Relaxed structures from a DFT study of the aqueous equilibrium [Co(NH3)2(H2O)4]²⁺ ⇌ [Co(NH3)2(OH)(H2O)3]⁺ + H⁺

They can include metastable forms and fragments. Learned potentials proposed many of the starting structures.

A dissolved species (1 Co, 14 H, 2 N and 4 O atoms, charge +2, quartet), relaxed in B3LYP-D4 in a continuum of water:
21
pbc="F F F"
Co -0.016 0.097 0.005
N 0.46 -1.979 -0.116
H 0.065 -2.404 -0.959
H 1.47 -2.143 -0.155
H 0.106 -2.523 0.675
N -0.628 -0.055 2.04
H -0.05 -0.696 2.59
H -0.589 0.851 2.514
H -1.593 -0.385 2.127
O 0.531 0.313 -2.074
O -2.075 -0.177 -0.611
O 1.991 0.631 0.582
O -0.454 2.209 -0.009
H 1.46 0.135 -2.295
H 0.331 1.175 -2.473
H -2.481 -1.017 -0.344
H -2.218 -0.118 -1.57
H 2.521 -0.07 0.995
H 2.551 0.996 -0.123
H 0.012 2.736 -0.679
H -1.394 2.424 -0.121

A dissolved species (1 Co, 12 H, 2 N and 3 O atoms, charge +2, quartet), relaxed in B3LYP-D4 in a continuum of water:
18
pbc="F F F"
Co -0.06 0.11 0.016
N -0.34 1.383 -1.604
H 0.525 1.856 -1.881
H -1.027 2.118 -1.412
H -0.675 0.881 -2.432
N 1.354 -1.185 -0.765
H 2.204 -0.68 -1.035
H 1.644 -1.922 -0.116
H 1.016 -1.65 -1.613
O 0.579 1.57 1.337
O 0.124 -1.115 1.873
O -2.048 -0.447 0.167
H 1.121 1.304 2.098
H 0.989 2.373 0.976
H -0.067 -2.058 1.75
H -0.46 -0.835 2.596
H -2.281 -1.239 0.68
H -2.597 -0.465 -0.635

A dissolved species (1 Co, 10 H, 2 N and 2 O atoms, charge +2, quartet), relaxed in B3LYP-D4 in a continuum of water:
15
pbc="F F F"
Co -0.091 0.034 -0.018
N 0.023 -1.598 1.19
H 0.555 -1.408 2.046
H -0.904 -1.923 1.486
H 0.48 -2.392 0.729
N 1.714 0.758 -0.602
H 2.299 1.024 0.197
H 1.624 1.592 -1.192
H 2.25 0.072 -1.143
O -0.997 1.506 1.054
O -1.321 -0.455 -1.55
H -1.647 0.266 -2.116
H -1.079 2.38 0.635
H -1.039 -1.165 -2.153
H -1.869 1.309 1.438

A dissolved species (1 Co, 14 H, 2 N and 4 O atoms, charge +2, quartet), relaxed in B3LYP-D4 in a continuum of water:
21
pbc="F F F"
Co -0.042 0.002 -0.041
N -0.502 -0.008 2.034
H -0.367 -0.927 2.464
H -1.472 0.261 2.218
H 0.084 0.645 2.562
N 0.437 0.021 -2.11
H 1.392 -0.298 -2.294
H -0.18 -0.595 -2.647
H 0.354 0.951 -2.53
O -0.292 -2.145 -0.138
O 2.074 -0.294 0.348
O 0.147 2.163 -0.068
O -2.161 0.288 -0.408
H -0.121 2.635 0.737
H -2.42 0.443 -1.33
H 2.67 0.36 -0.052
H -0.77 -2.572 0.591
H 2.345 -0.35 1.279
H -2.738 -0.428 -0.097
H 1.032 2.5 -0.281
H 0.53 -2.652 -0.238

A dissolved species (1 Co, 14 H, 2 N and 4 O atoms, charge +2, quartet), relaxed in B3LYP-D4 in a continuum of water:
21
pbc="F F F"
Co 0.03 0.057 0.009
N 1.455 -1.497 0.284
H 2.058 -1.614 -0.535
H 1.025 -2.409 0.458
H 2.078 -1.312 1.076
N -1.682 -1.06 0.568
H -1.972 -1.726 -0.153
H -2.495 -0.471 0.767
H -1.507 -1.609 1.414
O 0.275 0.822 1.996
O 1.722 1.318 -0.54
O -0.212 -0.452 -2.087
O -1.215 1.791 -0.436
H -1.065 -0.831 -2.353
H -2.143 1.615 -0.66
H -0.413 1.436 2.299
H 1.477 2.231 -0.762
H -1.245 2.458 0.269
H 0.461 -1.027 -2.485
H 2.248 1.007 -1.294
H 1.118 1.273 2.164

A dissolved species (1 Co, 12 H, 2 N and 3 O atoms, charge +2, quartet), relaxed in B3LYP-D4 in a continuum of water:
18
pbc="F F F"
Co 0.064 -0.076 -0.033
N -0.415 -2.038 -0.527
H -1.401 -2.143 -0.784
H -0.245 -2.685 0.248
H 0.131 -2.385 -1.322
N -1.206 0.24 1.574
H -1.018 -0.429 2.328
H -1.133 1.175 1.985
H -2.188 0.107 1.311
O 2.021 -0.483 0.495
O 0.759 2.011 0.347
O -0.387 0.7 -1.898
H 2.656 0.242 0.614
H 1.407 2.338 -0.298
H -1.087 0.28 -2.426
H 0.054 2.678 0.352
H 2.495 -1.189 0.025
H -0.509 1.659 -1.991

A dissolved species (1 Co, 10 H, 2 N and 2 O atoms, charge +2, quartet), relaxed in B3LYP-D4 in a continuum of water:
15
pbc="F F F"
Co -0.104 0.003 -0.033
N 0.83 1.447 1.047
H 1.278 1.07 1.888
H 0.18 2.176 1.361
H 1.563 1.92 0.508
N 1.14 -1.455 -0.713
H 1.879 -1.084 -1.319
H 1.609 -1.95 0.054
H 0.64 -2.165 -1.258
O -1.588 -0.953 0.964
O -0.907 0.92 -1.659
H -1.329 -1.529 1.703
H -1.514 1.664 -1.502
H -2.338 -0.422 1.285
H -1.339 0.358 -2.326

A dissolved species (1 Co, 14 H, 2 N and 4 O atoms, charge +2, quartet), relaxed in B3LYP-D4 in a continuum of water:
21
pbc="F F F"
Co -0.001 0.001 0.003
N 1.315 -1.598 -0.47
H 1.077 -2.459 0.03
H 1.309 -1.828 -1.468
H 2.286 -1.383 -0.23
N -1.318 1.6 0.475
H -1.321 1.822 1.474
H -1.071 2.462 -0.017
H -2.288 1.39 0.223
O -1.382 -1.492 0.761
O 1.379 1.492 -0.759
O -0.772 -0.156 -2.018
O 0.775 0.161 2.02
H -1.723 -2.121 0.105
H -2.164 -1.162 1.232
H 2.138 1.162 -1.265
H 1.754 2.098 -0.099
H -1.163 -1.013 -2.255
H -1.429 0.508 -2.284
H 1.168 1.018 2.254
H 1.432 -0.502 2.285

A dissolved species with 12 outer waters (1 Co, 38 H, 2 N and 16 O atoms, charge +2, quartet), relaxed in B3LYP-D4 in a continuum of water:
57
pbc="F F F"
Co -0.233 0.112 -0.258
N -0.031 -2.009 -0.469
H -0.937 -2.471 -0.571
H 0.525 -2.265 -1.287
H 0.424 -2.432 0.347
N -0.825 0.012 1.794
H -1.075 -0.933 2.098
H -0.094 0.342 2.427
H -1.642 0.6 1.966
O 0.268 0.443 -2.361
O -2.37 -0.066 -0.761
O 1.868 0.234 0.102
O -0.477 2.275 -0.136
H 0.937 -0.204 -2.71
H 0.64 1.345 -2.492
H -2.767 -0.826 -0.254
H -2.454 -0.29 -1.716
H 2.144 -0.08 0.997
H 2.296 1.111 -0.021
H -0.073 2.727 -0.912
H -1.44 2.509 -0.124
O -3.383 -2.066 0.718
H -3.708 -2.82 0.203
H -2.716 -2.445 1.342
O -1.584 -3.092 2.513
H -1.812 -2.989 3.449
H -0.596 -3.054 2.472
O 1.119 -2.961 2.225
H 1.612 -2.134 2.451
H 1.638 -3.687 2.601
O 1.825 -1.485 -3.429
H 2.385 -1.964 -2.799
H 1.066 -2.092 -3.618
O 2.478 -0.621 2.62
H 3.414 -0.714 2.852
H 2.131 0.131 3.171
O 1.515 1.53 3.923
H 0.7 1.421 4.436
H 1.298 2.191 3.219
O -1.984 -0.599 -3.432
H -2.436 -0.149 -4.161
H -1.174 -0.067 -3.234
O 1.089 3.285 1.862
H 0.414 2.958 1.215
H 0.814 4.184 2.1
O 1.148 3.029 -2.203
H 1.198 3.795 -2.794
H 1.92 3.083 -1.591
O 2.907 2.793 -0.14
H 3.842 3.011 -0.009
H 2.423 3.133 0.649
O -0.487 -2.88 -3.98
H -0.721 -3.566 -3.337
H -1.115 -2.14 -3.807
O -3.175 2.436 -0.042
H -3.091 1.503 -0.355
H -3.637 2.907 -0.752

A dissolved species (1 Co, 9 H, 2 N and 2 O atoms, charge +1, quartet), relaxed in B3LYP-D4 in a continuum of water:
14
pbc="F F F"
Co 0.005 0.392 0.108
N -1.74 -0.675 0.359
H -2.549 -0.203 -0.059
H -1.69 -1.603 -0.073
H -1.967 -0.824 1.346
N 1.598 -0.744 0.788
H 2.499 -0.299 0.591
H 1.563 -0.897 1.8
H 1.631 -1.671 0.354
O 0.283 0.311 -1.946
O 0.14 2.092 0.934
H -0.476 2.756 0.59
H -0.415 0.696 -2.503
H 1.119 0.668 -2.29

A dissolved species (1 Co, 11 H, 2 N and 3 O atoms, charge +1, quartet), relaxed in B3LYP-D4 in a continuum of water:
17
pbc="F F F"
Co 0.363 -0.272 0.022
N -0.418 0.905 -1.514
H -1.428 0.797 -1.632
H -0.241 1.903 -1.363
H 0.01 0.673 -2.415
N -0.284 0.367 1.899
H 0.269 -0.058 2.649
H -0.192 1.38 2.017
H -1.262 0.135 2.09
O 1.184 -1.963 -0.329
O 2.276 0.738 0.187
O -1.691 -1.418 -0.015
H 2.875 0.561 -0.556
H -2.461 -0.828 0.003
H 0.566 -2.695 -0.462
H -1.798 -1.933 -0.83
H 2.232 1.706 0.249

A dissolved species (1 Co, 13 H, 2 N and 4 O atoms, charge +1, quartet), relaxed in B3LYP-D4 in a continuum of water:
20
pbc="F F F"
Co 0.074 0.233 0.148
N 1.218 -1.601 -0.03
H 1.782 -1.764 0.808
H 0.631 -2.431 -0.149
H 1.869 -1.59 -0.819
N -1.3 -0.726 1.519
H -1.389 -1.734 1.366
H -1.005 -0.604 2.49
H -2.245 -0.339 1.454
O 1.238 1.137 1.456
O -1.267 2.013 0.004
O 1.132 1.263 -1.544
O -1.213 -0.507 -1.506
H 1.491 0.55 2.183
H -1.009 2.583 -0.738
H -1.182 2.577 0.789
H 1.555 0.65 -2.166
H 1.859 1.808 -1.204
H -1.074 -0.062 -2.357
H -1.165 -1.456 -1.705

A dissolved species (1 Co, 9 H, 2 N and 2 O atoms, charge +1, quartet), relaxed in B3LYP-D4 in a continuum of water:
14
pbc="F F F"
Co 0.223 -0.043 -0.415
N -0.696 1.759 -0.015
H -0.125 2.559 -0.304
H -1.597 1.852 -0.493
H -0.884 1.883 0.985
N -0.918 -1.565 0.381
H -1.812 -1.67 -0.108
H -1.144 -1.412 1.369
H -0.446 -2.473 0.328
O 0.908 -0.344 -2.155
O 1.96 0.096 0.736
H 0.232 -0.479 -2.835
H 1.888 0.576 1.578
H 2.411 -0.738 0.947

A dissolved species (1 Co, 11 H, 2 N and 3 O atoms, charge +1, quartet), relaxed in B3LYP-D4 in a continuum of water:
17
pbc="F F F"
Co -0.334 -0.086 0.076
N 1.247 -1.154 0.92
H 1.771 -1.672 0.208
H 0.924 -1.85 1.598
H 1.923 -0.56 1.406
N 0.105 0.771 -1.774
H -0.739 0.958 -2.323
H 0.685 0.15 -2.346
H 0.611 1.657 -1.7
O -1.856 0.453 1.1
O 0.83 1.79 0.925
O -1.204 -1.859 -0.807
H 0.854 1.774 1.894
H -1.721 1.26 1.615
H -2.005 -1.703 -1.334
H -1.454 -2.546 -0.167
H 0.365 2.615 0.711

A dissolved species (1 Co, 13 H, 2 N and 4 O atoms, charge +1, quartet), relaxed in B3LYP-D4 in a continuum of water:
20
pbc="F F F"
Co -0.093 0.225 0.148
N 1.352 -1.259 0.793
H 2.311 -1.029 0.518
H 1.161 -2.195 0.426
H 1.357 -1.344 1.813
N -1.714 -1.171 0.476
H -1.428 -2.151 0.409
H -2.476 -1.045 -0.196
H -2.126 -1.052 1.404
O -0.207 1.234 1.835
O 1.469 1.65 -0.618
O 0.08 -0.608 -1.903
O -1.483 1.651 -0.862
H 0.46 -1.497 -1.986
H -0.996 2.306 -1.388
H -0.277 0.652 2.605
H 1.679 2.297 0.074
H -1.969 2.174 -0.206
H 0.582 -0.059 -2.525
H 2.317 1.221 -0.817

A dissolved species (1 Co, 9 H, 2 N and 2 O atoms, charge +1, quartet), relaxed in B3LYP-D4 in a continuum of water:
14
pbc="F F F"
Co -0.027 -0.273 -0.393
N -1.219 1.387 -0.116
H -1.233 1.693 0.862
H -0.905 2.191 -0.668
H -2.192 1.211 -0.381
N 1.857 0.119 0.346
H 2.344 0.842 -0.193
H 2.459 -0.71 0.336
H 1.83 0.449 1.316
O -0.725 -1.723 0.941
O -0.168 -1.135 -2.075
H 0.092 -0.586 -2.829
H -1.689 -1.827 0.993
H -0.425 -1.638 1.861

A dissolved species with 12 outer waters (1 Co, 37 H, 2 N and 16 O atoms, charge +1, quartet), relaxed in B3LYP-D4 in a continuum of water:
56
pbc="F F F"
Co 0.973 0.087 -0.551
N 2.053 -1.782 -0.507
H 2.748 -1.785 0.242
H 1.45 -2.594 -0.347
H 2.561 -1.958 -1.376
N -0.511 -0.533 0.888
H -1.438 -0.598 0.465
H -0.325 -1.432 1.333
H -0.579 0.155 1.64
O 2.286 0.866 0.844
O -0.147 1.934 -0.625
O 2.273 0.889 -2.223
O -0.109 -0.721 -2.238
H 2.068 1.79 1.03
H 0.107 2.548 -1.348
H -0.193 2.429 0.239
H 2.377 0.212 -2.909
H 3.172 0.998 -1.814
H -0.667 -0.095 -2.754
H -0.682 -1.484 -1.991
O -1.612 1.201 -3.567
H -2.149 1.006 -4.349
H -2.245 1.35 -2.825
O -3.31 2.968 1.207
H -3.253 2.415 0.391
H -3.822 2.436 1.835
O -2.815 1.474 -1.086
H -1.854 1.559 -0.877
H -3.055 0.54 -0.871
O 4.432 1.126 -0.621
H 3.678 0.994 0.043
H 4.967 0.32 -0.572
O -0.572 3.069 1.762
H -0.373 2.422 2.479
H -1.553 3.057 1.669
O 1.938 -0.452 2.995
H 2.75 -0.416 3.521
H 2.129 0.076 2.125
O -1.592 -2.84 -1.33
H -1.031 -3.29 -0.646
H -1.859 -3.534 -1.952
O -0.01 1.285 3.824
H -0.785 0.763 4.08
H 0.685 0.619 3.589
O 0.067 -4.013 0.465
H 0 -4.972 0.583
H 0.3 -3.645 1.354
O 0.816 -2.924 2.85
H 1.245 -2.029 2.893
H 0.126 -2.905 3.53
O -3.582 -1.116 -0.572
H -2.902 -1.795 -0.798
H -3.853 -1.318 0.336
O 0.573 2.947 -3.101
H 1.284 2.289 -2.945
H -0.183 2.408 -3.418

A dissolved species with 12 outer waters (1 Co, 33 H, 2 N and 14 O atoms, charge +1, quartet), relaxed in B3LYP-D4 in a continuum of water:
50
pbc="F F F"
Co -0.943 -1.239 0.839
N -1.523 0.598 0.128
H -0.747 1.175 -0.205
H -2.16 0.468 -0.664
H -2.017 1.159 0.829
N -2.64 -2.401 0.825
H -3.097 -2.268 -0.087
H -3.319 -2.133 1.544
H -2.462 -3.402 0.943
O 0.499 -2.034 -0.189
O -0.342 -0.969 2.756
H 0.202 -2.156 -1.11
H 0.031 -0.064 2.926
H 0.318 -1.64 3.089
O -2.022 2.571 2.456
H -1.124 2.281 2.744
H -2.393 3.054 3.209
O 0.482 1.572 3.034
H 0.941 1.832 3.847
H 1.105 1.777 2.287
O 2.29 -0.192 -0.579
H 1.639 -0.948 -0.383
H 3.155 -0.601 -0.726
O -0.694 -1.559 -2.804
H -0.578 -1.945 -3.684
H -0.207 -0.695 -2.825
O 1.982 1.318 -5.032
H 2.499 2.138 -5.009
H 2.62 0.637 -5.298
O 1.353 -2.891 3.53
H 2.215 -2.557 3.82
H 1.526 -3.348 2.663
O -3.263 -1.183 -1.883
H -2.373 -1.328 -2.285
H -3.884 -1.233 -2.623
O 0.712 0.781 -2.63
H 1.205 0.963 -3.464
H 1.384 0.455 -1.985
O 2.038 2.048 0.887
H 2.909 2.436 1.06
H 2.21 1.197 0.401
O 1.596 -4.047 1.092
H 1.195 -3.308 0.536
H 2.505 -4.148 0.773
O 0.476 3.168 -1.157
H 0.475 2.394 -1.764
H 1.057 2.88 -0.418
O -1.859 4.083 0.066
H -1.061 3.725 -0.386
H -1.914 3.577 0.905
